Relaxed crystal structures

Hg2Mo3I8 (P-1), relaxed in r2SCAN+rVV10:
{"group": "P-1", "cell": {"a": 10.83, "b": 10.571, "c": 9.951, "alpha": 81.5, "beta": 76.74, "gamma": 121.77}, "sites": [["Mo", "2i", 0.1122, -0.0101, 0.1151], ["Mo", "2i", 0.9305, 0.0898, 0.119], ["Mo", "2i", 0.8242, 0.797, 0.1195], ["I", "2i", 0.2931, -0.0205, 0.2851], ["I", "2i", 0.8118, 0.2268, 0.2933], ["I", "2i", 0.562, 0.4764, 0.2941], ["I", "2i", 0.3731, 0.1085, 0.8658], ["I", "2i", 0.9988, 0.3177, 0.8746], ["I", "2i", 0.7724, 0.7101, 0.8741], ["I", "2i", 0.8599, 0.8727, 0.3723], ["I", "2i", 0.7994, 0.4802, 0.5707], ["Hg", "2i", 0.6218, 0.278, 0.1479], ["Hg", "2i", 0.7274, 0.3743, 0.8598]]}

Hg2Mo3I8 (P-1), relaxed in vdW-DF3-opt2:
{"group": "P-1", "cell": {"a": 10.879, "b": 10.571, "c": 9.871, "alpha": 82.1, "beta": 76.02, "gamma": 122.34}, "sites": [["Mo", "2i", 0.1116, -0.0108, 0.1154], ["Mo", "2i", 0.931, 0.0906, 0.1217], ["Mo", "2i", 0.8209, 0.7947, 0.1216], ["I", "2i", 0.2874, -0.0263, 0.286], ["I", "2i", 0.8132, 0.2279, 0.2979], ["I", "2i", 0.5563, 0.4732, 0.2977], ["I", "2i", 0.3743, 0.11, 0.8615], ["I", "2i", 1.0037, 0.3199, 0.8759], ["I", "2i", 0.7699, 0.7089, 0.8734], ["I", "2i", 0.8574, 0.8718, 0.3759], ["I", "2i", 0.801, 0.4852, 0.5631], ["Hg", "2i", 0.6214, 0.2741, 0.1523], ["Hg", "2i", 0.7331, 0.3744, 0.8567]]}

Hg2Mo3Br8 (P-1), relaxed in r2SCAN+rVV10:
{"group": "P-1", "cell": {"a": 10.252, "b": 9.952, "c": 9.314, "alpha": 82.16, "beta": 75.6, "gamma": 122.33}, "sites": [["Mo", "2i", 0.1144, 0.9863, 0.1207], ["Mo", "2i", 0.9286, 0.0943, 0.1278], ["Mo", "2i", 0.8112, 0.7859, 0.127], ["Br", "2i", 0.2872, 0.9732, 0.2836], ["Br", "2i", 0.8135, 0.2289, 0.2962], ["Br", "2i", 0.5535, 0.4711, 0.2952], ["Br", "2i", 0.372, 0.1056, 0.862], ["Br", "2i", 1.0078, 0.3211, 0.8777], ["Br", "2i", 0.7694, 0.7121, 0.874], ["Br", "2i", 0.8547, 0.8699, 0.3747], ["Br", "2i", 0.8046, 0.4891, 0.5478], ["Hg", "2i", 0.6283, 0.2812, 0.1369], ["Hg", "2i", 0.7434, 0.3833, 0.8303]]}

CuInMo3I8 (P-1), relaxed in r2SCAN+rVV10:
{"group": "P-1", "cell": {"a": 10.587, "b": 10.504, "c": 9.722, "alpha": 79.76, "beta": 77.7, "gamma": 120.55}, "sites": [["Mo", "2i", 0.1168, 0.9925, 0.1182], ["Mo", "2i", 0.9251, 0.0882, 0.1185], ["Mo", "2i", 0.8268, 0.7956, 0.1229], ["I", "2i", 0.3138, 0.9965, 0.2865], ["I", "2i", 0.7981, 0.2264, 0.2862], ["I", "2i", 0.5684, 0.47, 0.2956], ["I", "2i", 0.3811, 0.1161, 0.8605], ["I", "2i", 0.9864, 0.3142, 0.861], ["I", "2i", 0.7795, 0.7104, 0.8704], ["I", "2i", 0.8609, 0.8703, 0.3805], ["I", "2i", 0.8016, 0.472, 0.6088], ["Cu", "2i", 0.5911, 0.2585, 0.2097], ["In", "2i", 0.6961, 0.3564, 0.9242]]}

Hg2Mo3I5Br3 (P-1), relaxed in r2SCAN+rVV10:
{"group": "P-1", "cell": {"a": 10.507, "b": 10.316, "c": 9.542, "alpha": 81.14, "beta": 78.53, "gamma": 121.38}, "sites": [["Mo", "2i", 0.1155, 0.9864, 0.1223], ["Mo", "2i", 0.9364, 0.098, 0.1204], ["Mo", "2i", 0.8207, 0.7974, 0.1218], ["Br", "2i", 0.2944, 0.9839, 0.2884], ["Br", "2i", 0.834, 0.2341, 0.2842], ["Br", "2i", 0.5737, 0.4987, 0.2878], ["I", "2i", 0.3727, 0.0927, 0.8691], ["I", "2i", 1.0046, 0.3295, 0.8658], ["I", "2i", 0.7586, 0.7054, 0.8684], ["I", "2i", 0.8636, 0.8757, 0.3833], ["I", "2i", 0.7847, 0.4574, 0.5713], ["Hg", "2i", 0.6136, 0.2793, 0.1631], ["Hg", "2i", 0.7205, 0.3699, 0.8679]]}

Hg2Mo3IBr7 (P-1), relaxed in r2SCAN+rVV10:
{"group": "P-1", "cell": {"a": 10.397, "b": 10.03, "c": 9.542, "alpha": 82.4, "beta": 77.25, "gamma": 123.52}, "sites": [["Mo", "2i", 0.115, 0.99, 0.1198], ["Mo", "2i", 0.9336, 0.0967, 0.1211], ["Mo", "2i", 0.8136, 0.787, 0.1216], ["Br", "2i", 0.2874, 0.9812, 0.2833], ["Br", "2i", 0.8277, 0.2326, 0.2834], ["Br", "2i", 0.5594, 0.4741, 0.2846], ["Br", "2i", 0.3649, 0.105, 0.8744], ["Br", "2i", 1.0083, 0.3186, 0.8785], ["Br", "2i", 0.7656, 0.706, 0.8776], ["Br", "2i", 0.8617, 0.8767, 0.3618], ["I", "2i", 0.7851, 0.4712, 0.5516], ["Hg", "2i", 0.6267, 0.278, 0.1361], ["Hg", "2i", 0.7451, 0.3775, 0.8396]]}

Hg2Mo3I7Br (P-1), relaxed in r2SCAN+rVV10:
{"group": "P-1", "cell": {"a": 10.704, "b": 10.415, "c": 9.823, "alpha": 80.35, "beta": 78.7, "gamma": 120.98}, "sites": [["Mo", "2i", 0.1121, 0.9869, 0.1209], ["Mo", "2i", 0.9353, 0.0973, 0.1141], ["Mo", "2i", 0.8251, 0.7997, 0.12], ["I", "2i", 0.2947, 0.9763, 0.3022], ["Br", "2i", 0.8354, 0.235, 0.266], ["I", "2i", 0.5635, 0.481, 0.2975], ["I", "2i", 0.3674, 0.0949, 0.8761], ["I", "2i", 0.0035, 0.3261, 0.8622], ["I", "2i", 0.768, 0.7079, 0.8747], ["I", "2i", 0.8653, 0.8793, 0.3734], ["I", "2i", 0.798, 0.4739, 0.5749], ["Hg", "2i", 0.607, 0.2741, 0.1535], ["Hg", "2i", 0.7228, 0.3687, 0.8659]]}

Hg2Mo3I7Cl (P-1), relaxed in r2SCAN+rVV10:
{"group": "P-1", "cell": {"a": 10.767, "b": 10.477, "c": 9.816, "alpha": 78.07, "beta": 81.13, "gamma": 122.04}, "sites": [["Mo", "2i", 0.1115, 0.9843, 0.1249], ["Mo", "2i", 0.9446, 0.1025, 0.1066], ["Mo", "2i", 0.8224, 0.7988, 0.1238], ["I", "2i", 0.2882, 0.9671, 0.3194], ["Cl", "2i", 0.8709, 0.2403, 0.2371], ["I", "2i", 0.558, 0.4759, 0.3096], ["I", "2i", 0.3625, 0.0892, 0.8834], ["I", "2i", 0.0141, 0.3345, 0.8461], ["I", "2i", 0.7538, 0.7038, 0.8837], ["I", "2i", 0.8704, 0.8807, 0.3734], ["I", "2i", 0.8066, 0.4799, 0.5899], ["Hg", "2i", 0.586, 0.2702, 0.1635], ["Hg", "2i", 0.7312, 0.3744, 0.8824]]}

Hg2Mo3I8 (P-1), relaxed in r2SCAN+rVV10:
{"group": "P-1", "cell": {"a": 12.775, "b": 11.779, "c": 10.252, "alpha": 55.72, "beta": 104.99, "gamma": 132.38}, "sites": [["Mo", "2i", 0.1043, 0.9655, 0.1628], ["Mo", "2i", 0.9698, 0.0911, 0.0744], ["Mo", "2i", 0.8289, 0.7617, 0.1389], ["I", "2i", 0.2532, 0.8971, 0.4216], ["I", "2i", 0.93, 0.2341, 0.1909], ["I", "2i", 0.5671, 0.398, 0.3572], ["I", "2i", 0.3219, 0.1218, 0.9449], ["I", "2i", 0.0387, 0.3813, 0.7627], ["I", "2i", 0.7415, 0.6904, 0.8944], ["I", "2i", 0.8974, 0.81, 0.3951], ["I", "2i", 0.67, 0.2782, 0.7778], ["Hg", "2i", 0.5688, 0.2072, 0.2675], ["Hg", "2i", 0.6904, 0.2309, 0.0724]]}

Hg2Mo3I7Br (P-1), relaxed in r2SCAN+rVV10:
{"group": "P-1", "cell": {"a": 12.328, "b": 11.465, "c": 9.732, "alpha": 59.07, "beta": 100.11, "gamma": 130.54}, "sites": [["Mo", "2i", 0.0989, 0.9669, 0.1671], ["Mo", "2i", 0.9732, 0.1081, 0.0665], ["Mo", "2i", 0.8205, 0.7702, 0.1469], ["I", "2i", 0.2427, 0.9048, 0.4318], ["Br", "2i", 0.9477, 0.2719, 0.1568], ["I", "2i", 0.5454, 0.4134, 0.3729], ["I", "2i", 0.3219, 0.0973, 0.9469], ["I", "2i", 0.0562, 0.3871, 0.74], ["I", "2i", 0.7354, 0.6832, 0.9034], ["I", "2i", 0.8854, 0.8386, 0.3999], ["I", "2i", 0.7099, 0.3269, 0.7575], ["Hg", "2i", 0.5602, 0.2163, 0.282], ["Hg", "2i", 0.7195, 0.2843, 0.0598]]}

Hg2Mo3I7Br (P-1), relaxed in r2SCAN+rVV10:
{"group": "P-1", "cell": {"a": 12.888, "b": 11.874, "c": 9.869, "alpha": 56.84, "beta": 99.73, "gamma": 133.89}, "sites": [["Mo", "2i", 0.0925, 0.9622, 0.1636], ["Mo", "2i", 0.9663, 0.0879, 0.0789], ["Mo", "2i", 0.8085, 0.7406, 0.1608], ["Br", "2i", 0.2105, 0.8881, 0.399], ["I", "2i", 0.923, 0.2292, 0.1977], ["I", "2i", 0.5138, 0.3389, 0.4121], ["I", "2i", 0.3369, 0.1477, 0.9155], ["I", "2i", 0.0698, 0.4035, 0.7428], ["I", "2i", 0.7357, 0.676, 0.9087], ["I", "2i", 0.8618, 0.7853, 0.4224], ["I", "2i", 0.6985, 0.2797, 0.7882], ["Hg", "2i", 0.5408, 0.174, 0.3081], ["Hg", "2i", 0.6788, 0.2007, 0.1058]]}

Hg2Mo3I7Br (P-1), relaxed in r2SCAN+rVV10:
{"group": "P-1", "cell": {"a": 12.883, "b": 11.603, "c": 10.203, "alpha": 55.99, "beta": 107.37, "gamma": 133.57}, "sites": [["Mo", "2i", 0.11, 0.9716, 0.1643], ["Mo", "2i", 0.971, 0.0926, 0.0749], ["Mo", "2i", 0.8322, 0.759, 0.1334], ["I", "2i", 0.2702, 0.9171, 0.4261], ["I", "2i", 0.9307, 0.237, 0.191], ["Br", "2i", 0.5959, 0.4215, 0.3258], ["I", "2i", 0.3229, 0.1288, 0.9514], ["I", "2i", 0.0301, 0.3798, 0.766], ["I", "2i", 0.7374, 0.6802, 0.8857], ["I", "2i", 0.9075, 0.814, 0.3918], ["I", "2i", 0.6531, 0.2724, 0.7657], ["Hg", "2i", 0.5681, 0.1975, 0.2596], ["Hg", "2i", 0.6887, 0.2283, 0.0626]]}
